Relaxed structures from a DFT study of HCN adsorbed on Si-terminated CoSi2(111)

They can include metastable forms and reference structures, such as a clean host or a free molecule. Learned potentials proposed many of the starting structures, and made any amorphous part.

A slab (CCo36HNSi72), relaxed in rev-vdW-DF2 with the first 54 atoms held:
111
Lattice="11.3475 0 0 -5.6737 9.8272 0 0 0 27.5" pbc="T T F"
Si 0 2.184 6
Si 3.783 2.184 6
Si 7.565 2.184 6
Si -1.891 5.46 6
Si 1.891 5.46 6
Si 5.674 5.46 6
Si -3.782 8.735 6
Si 0 8.735 6
Si 3.783 8.735 6
Co 1.891 1.092 6.772
Co 5.674 1.092 6.772
Co 9.456 1.092 6.772
Co 0 4.368 6.772
Co 3.783 4.368 6.772
Co 7.565 4.368 6.772
Co -1.891 7.643 6.772
Co 1.891 7.643 6.772
Co 5.674 7.643 6.772
Si 0 0 7.544
Si 3.783 0 7.544
Si 7.565 0 7.544
Si -1.891 3.276 7.544
Si 1.891 3.276 7.544
Si 5.674 3.276 7.544
Si -3.783 6.552 7.544
Si 0 6.552 7.544
Si 3.783 6.552 7.544
Si 1.891 1.092 9.088
Si 5.674 1.092 9.088
Si 9.456 1.092 9.088
Si 0 4.368 9.088
Si 3.783 4.368 9.088
Si 7.565 4.368 9.088
Si -1.891 7.643 9.088
Si 1.891 7.643 9.088
Si 5.674 7.643 9.088
Co 0 0 9.861
Co 3.783 0 9.861
Co 7.565 0 9.861
Co -1.891 3.276 9.861
Co 1.891 3.276 9.861
Co 5.674 3.276 9.861
Co -3.783 6.552 9.861
Co 0 6.552 9.861
Co 3.783 6.552 9.861
Si 0 2.184 10.633
Si 3.783 2.184 10.633
Si 7.565 2.184 10.633
Si -1.891 5.46 10.633
Si 1.891 5.46 10.633
Si 5.674 5.46 10.633
Si -3.782 8.735 10.633
Si 0 8.735 10.633
Si 3.783 8.735 10.633
Si 7.59 0 12.195
Si -1.865 3.266 12.188
Si 1.924 3.261 12.191
Si 5.701 3.268 12.185
Si -3.757 6.531 12.194
Si 0.024 6.531 12.195
Si 3.809 6.534 12.196
Si -5.65 9.813 12.186
Si -1.86 9.809 12.186
Co 0.024 2.174 12.931
Co 3.816 2.169 12.938
Co -1.87 5.442 12.945
Co 1.913 5.441 12.94
Co 5.698 5.446 12.95
Co -3.758 8.724 12.927
Co 0.029 8.72 12.937
Co 3.803 8.725 12.938
Co 7.588 2.192 12.953
Si 1.914 1.084 13.693
Si 5.702 1.082 13.705
Si 9.475 1.088 13.696
Si 0.013 4.352 13.727
Si 3.803 4.351 13.721
Si -1.872 7.63 13.706
Si 1.913 7.626 13.715
Si 5.693 7.633 13.708
Si 7.583 4.375 13.76
Si 0.054 2.152 15.228
Si 3.789 2.158 15.243
Si -3.761 8.738 15.228
Si 7.577 2.206 15.252
Si -1.86 5.436 15.258
Si 1.905 5.416 15.259
Si 5.691 5.441 15.261
Si 0.031 8.724 15.252
Si 3.792 8.727 15.251
Co 1.919 1.071 16.002
Co 5.711 1.086 16.004
Co 9.466 1.103 15.991
Co -0.006 4.328 16.044
Co 3.816 4.334 16.029
Co -1.853 7.631 16.009
Co 1.91 7.605 16.019
Co 5.668 7.637 16.014
Co 7.589 4.456 16.113
Si 1.907 3.26 16.703
Si 0.022 6.531 16.694
Si 3.788 6.526 16.689
Si -3.771 6.691 16.652
Si -5.665 9.821 16.674
Si -1.866 9.812 16.683
Si 1.916 9.791 16.654
Si -1.816 3.198 16.819
Si 5.651 3.217 16.777
N 8.286 3.768 17.896
C 6.984 3.909 18.017
H 6.598 4.532 18.845

A slab (CCo36HNSi72), relaxed in rev-vdW-DF2 with the first 54 atoms held:
111
Lattice="11.3475 0 0 -5.6737 9.8272 0 0 0 27.5" pbc="T T F"
Si 0 2.184 6
Si 3.783 2.184 6
Si 7.565 2.184 6
Si -1.891 5.46 6
Si 1.891 5.46 6
Si 5.674 5.46 6
Si -3.782 8.735 6
Si 0 8.735 6
Si 3.783 8.735 6
Co 1.891 1.092 6.772
Co 5.674 1.092 6.772
Co 9.456 1.092 6.772
Co 0 4.368 6.772
Co 3.783 4.368 6.772
Co 7.565 4.368 6.772
Co -1.891 7.643 6.772
Co 1.891 7.643 6.772
Co 5.674 7.643 6.772
Si 0 0 7.544
Si 3.783 0 7.544
Si 7.565 0 7.544
Si -1.891 3.276 7.544
Si 1.891 3.276 7.544
Si 5.674 3.276 7.544
Si -3.783 6.552 7.544
Si 0 6.552 7.544
Si 3.783 6.552 7.544
Si 1.891 1.092 9.088
Si 5.674 1.092 9.088
Si 9.456 1.092 9.088
Si 0 4.368 9.088
Si 3.783 4.368 9.088
Si 7.565 4.368 9.088
Si -1.891 7.643 9.088
Si 1.891 7.643 9.088
Si 5.674 7.643 9.088
Co 0 0 9.861
Co 3.783 0 9.861
Co 7.565 0 9.861
Co -1.891 3.276 9.861
Co 1.891 3.276 9.861
Co 5.674 3.276 9.861
Co -3.783 6.552 9.861
Co 0 6.552 9.861
Co 3.783 6.552 9.861
Si 0 2.184 10.633
Si 3.783 2.184 10.633
Si 7.565 2.184 10.633
Si -1.891 5.46 10.633
Si 1.891 5.46 10.633
Si 5.674 5.46 10.633
Si -3.782 8.735 10.633
Si 0 8.735 10.633
Si 3.783 8.735 10.633
Si -1.879 3.255 12.194
Si 1.92 3.263 12.196
Si 5.694 3.257 12.185
Si -3.751 6.535 12.186
Si 0.03 6.543 12.195
Si 3.811 6.532 12.191
Si -5.65 9.815 12.186
Si -1.861 9.817 12.194
Si 1.913 9.811 12.188
Co 0.019 2.173 12.938
Co 3.807 2.171 12.95
Co -1.863 5.444 12.937
Co 5.703 5.44 12.938
Co 1.918 5.452 12.94
Co -3.761 8.721 12.927
Co 0.026 8.728 12.945
Co 3.802 8.721 12.931
Co 7.569 2.162 12.953
Si 1.91 1.083 13.707
Si 9.469 1.08 13.696
Si 0.026 4.36 13.715
Si 3.808 4.36 13.721
Si 7.588 4.351 13.705
Si -1.87 7.635 13.705
Si 1.911 7.641 13.727
Si 5.692 7.63 13.693
Si 5.677 1.075 13.761
Si 5.699 5.47 15.243
Si -3.774 8.718 15.228
Si 3.837 8.708 15.228
Si 0.012 2.183 15.251
Si 3.807 2.181 15.261
Si 7.552 2.165 15.251
Si -1.867 5.441 15.252
Si 1.936 5.472 15.259
Si 0.037 8.723 15.258
Co 1.894 1.103 16.013
Co 9.452 1.081 15.991
Co 7.588 4.34 16.005
Co 0.043 4.373 16.019
Co 3.829 4.358 16.029
Co -1.861 7.619 16.009
Co 5.706 7.633 16.002
Co 1.923 7.671 16.044
Co 5.61 1.03 16.113
Si -1.847 3.275 16.654
Si 1.916 3.287 16.688
Si -3.757 6.54 16.683
Si 0.029 6.545 16.694
Si 3.803 6.549 16.703
Si -5.664 9.825 16.674
Si -2.006 9.751 16.651
Si 5.713 3.327 16.777
Si 1.997 9.803 16.819
N 6.554 0.772 17.895
C 5.779 1.825 18.017
H 5.047 1.847 18.845

A slab (CCo36HNSi72), relaxed in rev-vdW-DF2 with the first 54 atoms held:
111
Lattice="11.3475 0 0 -5.6737 9.8272 0 0 0 27.5" pbc="T T F"
Si 0 2.184 6
Si 3.783 2.184 6
Si 7.565 2.184 6
Si -1.891 5.46 6
Si 1.891 5.46 6
Si 5.674 5.46 6
Si -3.782 8.735 6
Si 0 8.735 6
Si 3.783 8.735 6
Co 1.891 1.092 6.772
Co 5.674 1.092 6.772
Co 9.456 1.092 6.772
Co 0 4.368 6.772
Co 3.783 4.368 6.772
Co 7.565 4.368 6.772
Co -1.891 7.643 6.772
Co 1.891 7.643 6.772
Co 5.674 7.643 6.772
Si 0 0 7.544
Si 3.783 0 7.544
Si 7.565 0 7.544
Si -1.891 3.276 7.544
Si 1.891 3.276 7.544
Si 5.674 3.276 7.544
Si -3.783 6.552 7.544
Si 0 6.552 7.544
Si 3.783 6.552 7.544
Si 1.891 1.092 9.088
Si 5.674 1.092 9.088
Si 9.456 1.092 9.088
Si 0 4.368 9.088
Si 3.783 4.368 9.088
Si 7.565 4.368 9.088
Si -1.891 7.643 9.088
Si 1.891 7.643 9.088
Si 5.674 7.643 9.088
Co 0 0 9.861
Co 3.783 0 9.861
Co 7.565 0 9.861
Co -1.891 3.276 9.861
Co 1.891 3.276 9.861
Co 5.674 3.276 9.861
Co -3.783 6.552 9.861
Co 0 6.552 9.861
Co 3.783 6.552 9.861
Si 0 2.184 10.633
Si 3.783 2.184 10.633
Si 7.565 2.184 10.633
Si -1.891 5.46 10.633
Si 1.891 5.46 10.633
Si 5.674 5.46 10.633
Si -3.782 8.735 10.633
Si 0 8.735 10.633
Si 3.783 8.735 10.633
Si 0.025 0 12.194
Si -1.864 3.269 12.185
Si 1.917 3.267 12.188
Si 5.706 3.262 12.191
Si -3.756 6.534 12.196
Si 0.025 6.531 12.194
Si 3.806 6.531 12.195
Si -1.867 9.814 12.186
Si 1.922 9.81 12.186
Co 3.806 2.175 12.931
Co 7.598 2.169 12.938
Co -1.867 5.446 12.95
Co 1.912 5.442 12.945
Co 5.695 5.441 12.94
Co -3.762 8.725 12.938
Co 0.024 8.725 12.927
Co 3.812 8.72 12.937
Co 0.023 2.192 12.953
Si 1.909 1.088 13.696
Si 5.696 1.084 13.693
Si 9.484 1.082 13.705
Si 3.796 4.352 13.727
Si 7.586 4.351 13.721
Si -1.872 7.633 13.707
Si 1.91 7.631 13.706
Si 5.695 7.626 13.715
Si 0.018 4.374 13.761
Si 3.835 2.152 15.228
Si 7.571 2.158 15.243
Si 0.021 8.738 15.228
Si 0.012 2.206 15.251
Si -1.874 5.441 15.261
Si 1.922 5.436 15.258
Si 5.687 5.416 15.259
Si -3.773 8.727 15.251
Si 3.813 8.725 15.252
Co 1.9 1.103 15.991
Co 5.7 1.071 16.002
Co 9.493 1.087 16.004
Co 3.777 4.328 16.044
Co 7.598 4.334 16.03
Co -1.897 7.638 16.013
Co 1.929 7.632 16.009
Co 5.692 7.605 16.019
Co 0.024 4.457 16.113
Si 5.688 3.261 16.703
Si 3.804 6.531 16.694
Si 7.57 6.527 16.689
Si 0.011 6.691 16.652
Si -5.65 9.79 16.654
Si -1.883 9.821 16.674
Si 1.916 9.812 16.683
Si 1.966 3.198 16.819
Si 9.433 3.217 16.777
N 0.719 3.767 17.896
C -0.582 3.909 18.018
H -0.968 4.53 18.847
